Relaxed structures from a DFT study of NH3 adsorbed on hydroxylated monoclinic ZrO2(-111), with 4.5 bridging OH per nm²

They can include metastable forms and reference structures, such as a clean host or a free molecule. Learned potentials proposed many of the starting structures, and made any amorphous part.

A slab (H15NO78Zr36), relaxed in r2SCAN+rVV10 with the first 45 atoms held:
130
Lattice="11.9703 0 0 -4.9808 11.1149 0 0 0 27" pbc="T T F"
H 0.136 2.003 5.001
H 6.455 5.707 5.001
H 0.808 9.414 5
H 7.439 2.711 5.131
H 1.79 6.416 5.131
H -3.862 10.115 5.135
O -0.314 2.757 5.399
O 6.005 6.461 5.4
O 0.357 10.167 5.4
O 7.946 3.331 5.665
O 2.297 7.037 5.664
O -3.355 10.739 5.665
O 10.665 0.424 6.316
O 5.014 4.129 6.315
O -0.636 7.834 6.316
O 4.149 0.677 6.63
O 8.146 0.699 6.563
Zr 9.684 2.355 6.648
O -1.501 4.382 6.631
O 2.496 4.404 6.561
Zr 4.033 6.059 6.648
O -3.155 8.109 6.562
O 4.819 8.087 6.63
Zr -1.617 9.764 6.647
Zr 3.741 2.632 7.046
Zr -1.91 6.337 7.046
Zr 4.411 10.042 7.046
Zr 6.226 0.108 7.101
Zr 0.575 3.813 7.1
Zr 6.894 7.518 7.101
O 1.75 2.014 7.175
O 8.07 5.719 7.178
O 2.42 9.424 7.178
Zr 0.501 0.4 7.405
Zr 6.821 4.106 7.405
Zr 1.17 7.811 7.405
O 5.89 2.14 7.743
O 0.24 5.845 7.743
O 6.559 9.55 7.743
O -0.659 2.231 8.026
O 5.661 5.936 8.027
O 0.011 9.641 8.027
O 8.57 3.07 8.241
O 2.919 6.775 8.241
O -2.731 10.48 8.24
O 3.793 2.995 9
O -1.842 6.726 8.987
O 4.455 10.43 8.982
O 6.685 0.202 9.315
O 1.041 3.891 9.331
O 7.344 7.593 9.305
O 0.248 0.327 9.542
O 6.562 4.016 9.548
O 0.914 7.719 9.541
Zr 5.561 2.025 9.849
Zr -0.089 5.736 9.859
Zr 6.211 9.453 9.862
O 4.246 0.461 10.037
O -1.401 4.181 10.016
O 4.914 7.87 10.04
Zr 0.407 9.741 10.124
Zr -0.279 2.337 10.175
Zr 6.042 6.04 10.163
Zr 8.62 3.571 10.255
Zr 2.973 7.246 10.256
Zr -2.687 10.949 10.276
O 9.737 1.756 10.406
O 4.079 5.415 10.402
O -1.538 9.138 10.437
Zr 8.453 0.165 10.602
Zr 2.776 3.848 10.608
Zr -2.878 7.575 10.563
O 1.783 1.847 10.923
O 8.104 5.6 10.878
O 2.46 9.277 10.871
O 7.307 2.002 11.126
O 1.648 5.687 11.127
O -4 9.396 11.054
O 5.215 10.369 11.426
O 4.549 2.877 11.471
O -1.096 6.61 11.463
O 0.486 10.267 12.142
O -0.216 2.837 12.197
O 6.067 6.434 12.185
O 8.969 3.708 12.391
O 3.326 7.348 12.395
O -2.357 11.013 12.473
O 8.084 0.037 12.718
O 2.437 3.729 12.727
O -3.168 7.484 12.671
Zr 7.816 5.505 13.032
Zr 2.228 9.169 13.012
Zr 1.502 1.75 13.056
Zr 7.79 2.115 13.312
Zr 2.096 5.782 13.333
O 0.909 7.619 13.26
O 0.278 0.153 13.396
Zr 4.586 3.246 13.415
O 6.587 3.891 13.356
Zr -1.072 7.032 13.403
Zr -3.64 9.419 13.365
O 6.339 8.827 13.473
Zr 5.218 10.673 13.463
O 9.824 1.581 13.691
Zr -0.564 10.962 13.657
O 5.854 1.486 13.848
Zr -1.36 3.592 13.766
O 4.174 5.196 13.812
Zr 4.958 7.243 13.768
O 0.164 5.239 13.862
O -1.505 9.07 14.006
O 3.312 1.677 14.15
O -2.329 5.516 14.11
O 3.937 9.151 14.164
O 6.751 6.418 14.746
O 1.088 9.987 14.741
O 0.335 2.587 14.79
O 8.713 3.156 15.042
O 2.954 6.818 15.031
H 7.261 7.152 15.14
H 1.616 10.644 15.206
H 0.849 3.196 15.331
H 2.502 7.577 15.415
O -3.845 9.023 15.39
H 8.269 3.907 15.452
H 11.228 0.684 15.844
H -2.998 8.982 15.843
N 5.858 10.862 15.768
H 6.622 10.194 15.922
H 5.162 10.74 16.494

A slab (H15NO78Zr36), relaxed in r2SCAN+rVV10 with the first 45 atoms held:
130
Lattice="11.9703 0 0 -4.9808 11.1149 0 0 0 27" pbc="T T F"
H 0.136 2.003 5.001
H 6.455 5.707 5.001
H 0.808 9.414 5
H 7.439 2.711 5.131
H 1.79 6.416 5.131
H -3.862 10.115 5.135
O -0.314 2.757 5.399
O 6.005 6.461 5.4
O 0.357 10.167 5.4
O 7.946 3.331 5.665
O 2.297 7.037 5.664
O -3.355 10.739 5.665
O 10.665 0.424 6.316
O 5.014 4.129 6.315
O -0.636 7.834 6.316
O 4.149 0.677 6.63
O 8.146 0.699 6.563
Zr 9.684 2.355 6.648
O -1.501 4.382 6.631
O 2.496 4.404 6.561
Zr 4.033 6.059 6.648
O -3.155 8.109 6.562
O 4.819 8.087 6.63
Zr -1.617 9.764 6.647
Zr 3.741 2.632 7.046
Zr -1.91 6.337 7.046
Zr 4.411 10.042 7.046
Zr 6.226 0.108 7.101
Zr 0.575 3.813 7.1
Zr 6.894 7.518 7.101
O 1.75 2.014 7.175
O 8.07 5.719 7.178
O 2.42 9.424 7.178
Zr 0.501 0.4 7.405
Zr 6.821 4.106 7.405
Zr 1.17 7.811 7.405
O 5.89 2.14 7.743
O 0.24 5.845 7.743
O 6.559 9.55 7.743
O -0.659 2.231 8.026
O 5.661 5.936 8.027
O 0.011 9.641 8.027
O 8.57 3.07 8.241
O 2.919 6.775 8.241
O -2.731 10.48 8.24
O 3.797 3.02 8.977
O -1.861 6.7 8.996
O 4.471 10.429 8.989
O 6.684 0.183 9.307
O 1.025 3.907 9.311
O 7.358 7.596 9.33
O 0.24 0.31 9.544
O 6.568 4.027 9.543
O 0.911 7.724 9.544
Zr 5.565 2.027 9.836
Zr -0.096 5.735 9.846
Zr 6.229 9.444 9.855
O 4.253 0.461 10.026
O 4.92 7.879 10.018
O -1.407 4.165 10.056
Zr -0.272 2.334 10.161
Zr 6.04 6.041 10.177
Zr 0.389 9.744 10.169
Zr 8.615 3.539 10.286
Zr 2.97 7.27 10.256
Zr -2.677 10.957 10.251
O 9.751 1.728 10.441
O 4.089 5.446 10.409
O -1.567 9.124 10.403
Zr 8.423 0.163 10.579
Zr 2.775 3.876 10.566
Zr -2.878 7.56 10.601
O 1.804 1.871 10.845
O 8.099 5.551 10.926
O 2.455 9.291 10.883
O 7.296 1.989 11.073
O 1.65 5.709 11.109
O -3.999 9.401 11.118
O 4.549 2.931 11.405
O -1.104 6.595 11.454
O 5.214 10.308 11.454
O -0.177 2.815 12.179
O 6.086 6.525 12.206
O 0.43 10.172 12.192
O 3.336 7.376 12.394
O -2.299 11.063 12.386
O 8.953 3.62 12.519
O 8.109 0.057 12.688
O 2.452 3.755 12.665
O -3.217 7.453 12.703
Zr 1.561 1.763 12.992
Zr 2.185 9.189 13.026
Zr 7.822 5.469 13.065
O 0.261 0.187 13.236
Zr 4.579 3.255 13.347
Zr 2.143 5.8 13.314
O 0.94 7.584 13.31
Zr -3.55 9.495 13.328
Zr 7.724 2.021 13.393
O 6.584 3.864 13.396
Zr -1.062 6.97 13.394
Zr 5.26 10.72 13.397
O 5.718 1.432 13.629
Zr -1.235 3.582 13.764
O 4.177 5.234 13.78
Zr 4.967 7.27 13.793
O -1.476 8.911 13.817
Zr -0.687 10.958 13.773
O 9.822 1.587 13.915
O 0.207 5.191 13.856
O 6.501 8.932 13.877
O 3.307 1.783 14.137
O -2.336 5.452 14.132
O 3.996 9.195 14.108
O 0.523 2.54 14.724
O 6.693 6.319 14.781
O 1.087 10.038 14.761
O 3.03 6.863 15.035
O -2.667 10.565 15.02
H 1.06 3.154 15.234
H 1.621 10.694 15.228
H 7.202 6.961 15.285
H 1.865 0.219 15.391
H 2.578 7.62 15.425
O 7.719 2.078 15.452
H 6.88 2.315 15.855
H 9.209 2.945 16.036
N 10.133 3.411 16.043
H -1.19 2.801 16.528
H -1.915 4.288 16.544

A slab (H15NO78Zr36), relaxed in r2SCAN+rVV10 with the first 45 atoms held:
130
Lattice="11.9703 0 0 -4.9808 11.1149 0 0 0 27" pbc="T T F"
H 0.136 2.003 5.001
H 6.455 5.707 5.001
H 0.808 9.414 5
H 7.439 2.711 5.131
H 1.79 6.416 5.131
H -3.862 10.115 5.135
O -0.314 2.757 5.399
O 6.005 6.461 5.4
O 0.357 10.167 5.4
O 7.946 3.331 5.665
O 2.297 7.037 5.664
O -3.355 10.739 5.665
O 10.665 0.424 6.316
O 5.014 4.129 6.315
O -0.636 7.834 6.316
O 4.149 0.677 6.63
O 8.146 0.699 6.563
Zr 9.684 2.355 6.648
O -1.501 4.382 6.631
O 2.496 4.404 6.561
Zr 4.033 6.059 6.648
O -3.155 8.109 6.562
O 4.819 8.087 6.63
Zr -1.617 9.764 6.647
Zr 3.741 2.632 7.046
Zr -1.91 6.337 7.046
Zr 4.411 10.042 7.046
Zr 6.226 0.108 7.101
Zr 0.575 3.813 7.1
Zr 6.894 7.518 7.101
O 1.75 2.014 7.175
O 8.07 5.719 7.178
O 2.42 9.424 7.178
Zr 0.501 0.4 7.405
Zr 6.821 4.106 7.405
Zr 1.17 7.811 7.405
O 5.89 2.14 7.743
O 0.24 5.845 7.743
O 6.559 9.55 7.743
O -0.659 2.231 8.026
O 5.661 5.936 8.027
O 0.011 9.641 8.027
O 8.57 3.07 8.241
O 2.919 6.775 8.241
O -2.731 10.48 8.24
O 3.799 3.01 8.989
O -1.851 6.721 8.986
O 4.464 10.428 8.992
O 6.693 0.196 9.327
O 1.037 3.9 9.315
O 7.35 7.61 9.319
O 0.242 0.317 9.546
O 6.561 4.016 9.546
O 0.912 7.725 9.546
Zr 5.567 2.026 9.845
Zr -0.087 5.735 9.844
Zr 6.216 9.451 9.864
O 4.249 0.464 10.009
O -1.406 4.172 10.003
O 4.91 7.871 10.01
Zr -0.283 2.34 10.166
Zr 6.036 6.048 10.163
Zr 0.392 9.753 10.17
Zr 8.62 3.56 10.255
Zr 2.967 7.259 10.262
Zr -2.679 10.965 10.256
O 9.744 1.733 10.422
O 4.09 5.428 10.418
O -1.556 9.136 10.418
Zr 8.448 0.149 10.612
Zr 2.776 3.863 10.584
Zr -2.878 7.571 10.576
O 1.781 1.874 10.878
O 8.09 5.588 10.872
O 2.445 9.282 10.893
O 7.309 1.994 11.123
O 1.649 5.696 11.113
O -3.994 9.407 11.109
O 4.542 2.877 11.444
O -1.112 6.582 11.442
O 5.205 10.281 11.463
O -0.204 2.866 12.183
O 6.088 6.537 12.192
O 0.437 10.24 12.198
O 8.982 3.699 12.386
O 3.336 7.355 12.397
O -2.3 11.076 12.391
O 8.082 0.038 12.726
O 2.446 3.75 12.692
O -3.207 7.46 12.679
Zr 1.527 1.774 13.005
Zr 7.837 5.497 13.015
Zr 2.195 9.184 13.027
O 0.266 0.181 13.218
Zr 7.759 2.096 13.309
O 6.585 3.887 13.27
Zr 2.112 5.784 13.329
O 0.932 7.583 13.271
Zr -3.549 9.495 13.308
Zr 4.596 3.255 13.382
Zr -1.056 6.971 13.378
Zr 5.26 10.686 13.47
O 9.828 1.571 13.683
Zr -1.36 3.567 13.751
O 4.187 5.216 13.799
Zr 4.966 7.239 13.782
O -1.475 8.926 13.805
Zr -0.686 10.946 13.783
O 5.835 1.491 13.874
O 0.188 5.188 13.871
O 6.527 8.878 13.86
O 3.311 1.76 14.124
O -2.337 5.48 14.12
O 3.986 9.144 14.124
O 0.347 2.521 14.788
O 6.708 6.268 14.769
O 1.054 9.974 14.772
O 8.671 3.117 15.04
O 2.986 6.826 15.04
O -2.674 10.556 15.034
H 7.224 6.927 15.246
H 1.56 10.646 15.242
H 0.858 3.16 15.297
H 1.901 0.236 15.397
H 8.218 3.866 15.445
H 2.527 7.581 15.424
H 11.368 0.853 15.707
N 10.791 0.014 15.791
H 6.354 10.399 16.238
H 10.012 0.249 16.395

A slab (H12O78Zr36), relaxed in r2SCAN+rVV10 with the first 45 atoms held:
126
Lattice="11.9703 0 0 -4.9808 11.1149 0 0 0 27" pbc="T T F"
H 0.136 2.003 5.001
H 6.455 5.707 5.001
H 0.808 9.414 5
H 7.439 2.711 5.131
H 1.79 6.416 5.131
H -3.862 10.115 5.135
O -0.314 2.757 5.399
O 6.005 6.461 5.4
O 0.357 10.167 5.4
O 7.946 3.331 5.665
O 2.297 7.037 5.664
O -3.355 10.739 5.665
O 10.665 0.424 6.316
O 5.014 4.129 6.315
O -0.636 7.834 6.316
O 4.149 0.677 6.63
O 8.146 0.699 6.563
Zr 9.684 2.355 6.648
O -1.501 4.382 6.631
O 2.496 4.404 6.561
Zr 4.033 6.059 6.648
O -3.155 8.109 6.562
O 4.819 8.087 6.63
Zr -1.617 9.764 6.647
Zr 3.741 2.632 7.046
Zr -1.91 6.337 7.046
Zr 4.411 10.042 7.046
Zr 6.226 0.108 7.101
Zr 0.575 3.813 7.1
Zr 6.894 7.518 7.101
O 1.75 2.014 7.175
O 8.07 5.719 7.178
O 2.42 9.424 7.178
Zr 0.501 0.4 7.405
Zr 6.821 4.106 7.405
Zr 1.17 7.811 7.405
O 5.89 2.14 7.743
O 0.24 5.845 7.743
O 6.559 9.55 7.743
O -0.659 2.231 8.026
O 5.661 5.936 8.027
O 0.011 9.641 8.027
O 8.57 3.07 8.241
O 2.919 6.775 8.241
O -2.731 10.48 8.24
O 3.788 2.994 9.001
O -1.844 6.722 8.988
O 4.457 10.424 8.979
O 6.677 0.201 9.308
O 1.04 3.889 9.336
O 7.346 7.59 9.302
O 0.247 0.325 9.54
O 6.561 4.019 9.547
O 0.914 7.718 9.541
Zr 5.553 2.029 9.848
Zr 6.227 9.44 9.842
Zr -0.09 5.736 9.859
O 4.242 0.46 10.045
O -1.398 4.177 10.028
O 4.919 7.874 10.044
Zr 0.401 9.737 10.127
Zr -0.281 2.335 10.179
Zr 6.041 6.036 10.169
Zr 8.618 3.57 10.261
Zr 2.974 7.248 10.258
Zr -2.691 10.948 10.286
O 9.732 1.75 10.398
O 4.078 5.416 10.402
O -1.54 9.138 10.439
Zr 8.427 0.177 10.575
Zr 2.773 3.846 10.614
Zr -2.877 7.574 10.57
O 1.776 1.842 10.935
O 8.107 5.594 10.885
O 2.461 9.28 10.865
O 7.298 2.005 11.114
O 1.652 5.691 11.129
O -4.006 9.394 11.054
O 5.228 10.392 11.404
O 4.546 2.881 11.47
O -1.09 6.615 11.458
O 0.49 10.267 12.143
O -0.239 2.789 12.214
O 6.066 6.43 12.187
O 8.978 3.679 12.396
O 3.338 7.363 12.395
O -2.378 11.006 12.489
O 8.092 0.044 12.677
O 2.43 3.727 12.727
O -3.161 7.479 12.668
Zr 7.819 5.498 13.041
Zr 2.236 9.176 13.015
Zr 1.496 1.745 13.081
O 0.917 7.624 13.246
Zr 7.793 2.105 13.322
O 6.587 3.885 13.345
Zr 2.097 5.789 13.33
Zr 4.587 3.247 13.414
Zr -1.067 7.028 13.402
Zr -3.635 9.4 13.412
Zr 5.238 10.664 13.362
O 0.274 0.135 13.516
O 6.335 8.829 13.454
Zr -0.561 10.959 13.659
O 5.858 1.485 13.842
O 9.822 1.537 13.764
Zr -1.358 3.574 13.795
O 4.169 5.197 13.81
Zr 4.965 7.242 13.779
O 0.166 5.25 13.852
O -1.486 9.071 14.008
O 3.32 1.677 14.147
O -2.321 5.505 14.102
O 3.965 9.198 14.161
O 6.754 6.416 14.734
O 1.101 9.987 14.734
O 0.37 2.633 14.772
O 8.703 3.172 15.034
O 2.972 6.848 15.017
H 7.272 7.154 15.131
H 1.627 10.616 15.239
H 0.876 3.202 15.359
H 8.261 3.925 15.443
H 2.527 7.601 15.424
O -3.827 8.799 15.358
H -3.005 8.761 15.854
